Relaxed surfaces of Zn5Te5In4As4 (Imm2)

Miller indices refer to the conventional cell with roughly a = 4.3 Å, b = 38.7 Å, c = 6.1 Å. A slab's termination, or an adsorbate's site, needn't be the most stable one. Unless it was free, the lattice is the bulk crystal's, which may come from another functional.

A (010) slab (4 As, 4 In, 5 Te and 5 Zn atoms), relaxed in r2SCAN+rVV10:
18
Lattice="4.2992 0 0 0 6.0849 0 0 0 31.6167" pbc="T T F"
Te 0 1.482 6.996
Zn 2.15 2.742 7.741
As 2.15 4.546 9.295
In 0 6.043 9.408
In 2.15 2.985 11.407
As 0 1.482 11.559
Zn 0 0.14 13.575
Te 2.15 4.672 13.7
Te 0 1.579 15.808
Zn 2.15 3.091 15.808
Te 2.15 4.672 17.917
Zn 0 0.14 18.042
As 0 1.482 20.058
In 2.15 2.985 20.209
In 0 6.043 22.209
As 2.15 4.546 22.322
Zn 2.15 2.742 23.876
Te 0 1.482 24.621
